Relaxed structures: P63/mmc InGaO3(10-12) on Fm-3m CaO(100)

1 cell of InGaO3(10-12) on 4 of CaO(100), with [1-210] along [011]; the film is strained by +2.0% and +1.7% in the plane and −1.6% along its normal. The learned potential PET-MAD placed the film on the substrate, for up to three pairs of terminations. DFT then relaxed up to 6 Å on each side of the interface, with the rest of the substrate held and the rest of the film rigid, and the same atoms of each slab alone.

The interface (32 Ca, 14 Ga, 14 In and 74 O atoms), relaxed in r2SCAN+rVV10:
134
Lattice="3.3892 0 0 0 13.5567 0 0 0 50.4" pbc="T T F"
Ca 1.695 1.692 7.134
Ca 1.695 5.081 7.134
Ca 1.695 8.47 7.134
Ca 1.695 11.859 7.134
O 3.389 3.386 7.165
O 3.389 6.775 7.165
O 3.389 10.165 7.165
O 3.389 13.554 7.165
Ca 0.001 -0.001 9.5
O 1.694 1.694 9.51
Ca 0.001 3.388 9.5
O 1.694 5.084 9.51
Ca 0.001 6.777 9.5
O 1.694 8.473 9.51
Ca 0.001 10.166 9.5
O 1.694 11.862 9.51
O 0 0 11.892
Ca 1.695 1.695 11.892
O 0 3.389 11.892
Ca 1.695 5.084 11.892
O 0 6.778 11.892
Ca 1.695 8.473 11.892
O 0 10.167 11.892
Ca 1.695 11.862 11.892
Ca 0 0 14.288
O 1.695 1.695 14.288
Ca 0 3.389 14.288
O 1.695 5.084 14.288
Ca 0 6.778 14.288
O 1.695 8.473 14.288
Ca 0 10.167 14.288
O 1.695 11.862 14.288
O 0 0 16.685
Ca 1.695 1.695 16.685
O 0 3.389 16.685
Ca 1.695 5.084 16.685
O 0 6.778 16.685
Ca 1.695 8.473 16.685
O 0 10.167 16.685
Ca 1.695 11.862 16.685
Ca 0 0 19.081
O 1.695 1.695 19.081
Ca 0 3.389 19.081
O 1.695 5.084 19.081
Ca 0 6.778 19.081
O 1.695 8.473 19.081
Ca 0 10.167 19.081
O 1.695 11.862 19.081
O 0.036 0.01 21.44
Ca 1.676 8.454 21.445
Ca 1.719 11.876 21.428
Ca 1.728 1.699 21.498
O 0.005 3.385 21.475
Ca 1.675 5.077 21.485
O 3.362 6.833 21.538
O 3.386 10.091 21.471
O 1.729 11.846 23.644
O 1.597 5.062 23.719
O 1.841 1.7 23.902
Ca 0.001 3.403 23.902
Ca 3.387 10.304 23.867
Ca 0.114 13.514 23.853
Ca 3.288 6.627 24.051
O 1.598 8.392 24.463
O 3.158 5.098 25.873
O 0.763 0.048 26.124
O 3.315 10.532 26.066
Ga 1.465 4.731 26.475
In 1.472 9.006 26.512
In 2.477 1.178 26.747
O 1.276 2.924 26.94
Ga 0.701 11.912 27.126
O 3.073 8.078 27.695
O 2.512 12.691 27.924
O 1.361 5.861 27.994
O 1.286 10.415 28.194
Ga 3.048 6.256 28.7
O 2.909 1.594 28.835
In 1.232 2.961 29.186
In 2.986 9.652 29.272
O 2.984 4.362 29.534
Ga 2.842 13.325 29.677
O 2.979 7.074 30.42
O 1.171 0.209 30.465
O 2.96 11.548 30.47
O 1.291 9.174 30.55
Ga 1.27 7.413 31.329
O 1.269 2.862 31.359
In 2.964 4.228 31.743
In 1.27 11.005 31.741
O 1.27 5.595 32.127
Ga 1.27 1.044 32.155
O 2.965 1.46 32.988
O 1.271 8.261 33.05
O 2.964 10.474 33.047
O 1.269 12.802 32.991
O 2.963 4.124 33.914
Ga 2.965 8.675 33.884
In 1.27 5.49 34.297
In 2.964 12.267 34.296
Ga 2.965 2.306 34.71
O 2.965 6.857 34.682
O 2.964 0.507 35.546
O 1.27 2.722 35.543
O 2.965 9.523 35.605
O 1.27 11.736 35.602
Ga 1.27 9.937 36.439
O 1.269 5.386 36.468
In 2.964 6.752 36.852
In 1.27 13.529 36.85
O 1.27 8.119 37.236
Ga 1.27 3.568 37.265
O 1.268 1.747 38.145
O 2.964 3.959 38.097
O 1.269 10.809 38.103
O 2.964 13.004 38.167
Ga 2.964 11.178 38.849
O 2.964 6.63 39.034
In 2.961 1.285 39.442
In 1.27 7.969 39.393
O 2.964 9.369 39.658
Ga 2.967 4.766 39.876
O 1.273 5.237 40.638
O 2.962 11.831 40.624
O 2.968 2.991 40.684
O 1.264 0.545 40.807
Ga 1.268 12.352 41.342
O 1.27 8.18 41.624
In 2.963 9.621 41.794
In 1.247 2.407 42.196
Ga 1.271 6.318 42.23
O 1.268 10.832 42.424
O 2.966 6.102 42.842
O 2.94 2.023 43.223

The strained slab of P63/mmc InGaO3(10-12) alone (14 Ga, 14 In and 42 O atoms), relaxed in r2SCAN+rVV10:
70
Lattice="3.3892 0 0 0 13.5567 0 0 0 32" pbc="T T F"
O 2.835 8.984 7.074
O 3.011 4.848 7.449
O 1.291 0.141 7.899
Ga 1.316 4.641 8.065
In 1.153 8.608 8.078
In 2.991 1.356 8.492
O 1.304 2.792 8.672
Ga 1.288 12.177 8.966
O 1.274 10.427 9.496
O 3.044 7.975 9.634
O 1.318 5.731 9.65
O 2.982 12.673 9.686
Ga 3.011 6.209 10.413
O 2.994 1.598 10.629
In 1.302 3.001 10.9
In 2.978 9.685 10.853
O 3.001 4.344 11.259
Ga 2.989 13.35 11.446
O 2.988 11.525 12.134
O 1.295 0.16 12.194
O 2.989 7.004 12.205
O 1.292 9.213 12.157
Ga 1.295 7.399 13.03
O 1.294 2.848 13.06
In 2.989 4.213 13.444
In 1.295 10.991 13.442
O 1.295 5.58 13.828
Ga 1.295 1.03 13.856
O 2.99 1.446 14.69
O 2.99 10.46 14.748
O 1.294 12.788 14.692
O 1.296 8.247 14.751
O 2.988 4.11 15.615
Ga 2.99 8.661 15.585
In 1.295 5.476 15.999
In 2.989 12.253 15.997
Ga 2.99 2.292 16.411
O 2.99 6.843 16.383
O 2.989 0.493 17.247
O 1.295 2.708 17.244
O 2.99 9.509 17.306
O 1.295 11.722 17.303
Ga 1.295 9.923 18.14
O 1.294 5.372 18.169
In 2.989 6.738 18.553
In 1.295 13.515 18.551
O 1.295 8.105 18.938
Ga 1.295 3.554 18.966
O 1.293 1.734 19.846
O 2.989 3.945 19.798
O 1.294 10.795 19.804
O 2.989 12.99 19.869
Ga 2.989 11.165 20.55
O 2.989 6.616 20.735
In 2.986 1.271 21.143
In 1.295 7.955 21.095
O 2.99 9.355 21.359
Ga 2.992 4.752 21.577
O 1.298 5.223 22.34
O 2.987 11.817 22.326
O 2.993 2.977 22.386
O 1.289 0.531 22.508
Ga 1.293 12.338 23.043
O 1.294 8.166 23.325
In 2.988 9.607 23.495
In 1.272 2.393 23.897
Ga 1.296 6.304 23.931
O 1.293 10.818 24.125
O 2.991 6.088 24.543
O 2.965 2.009 24.924
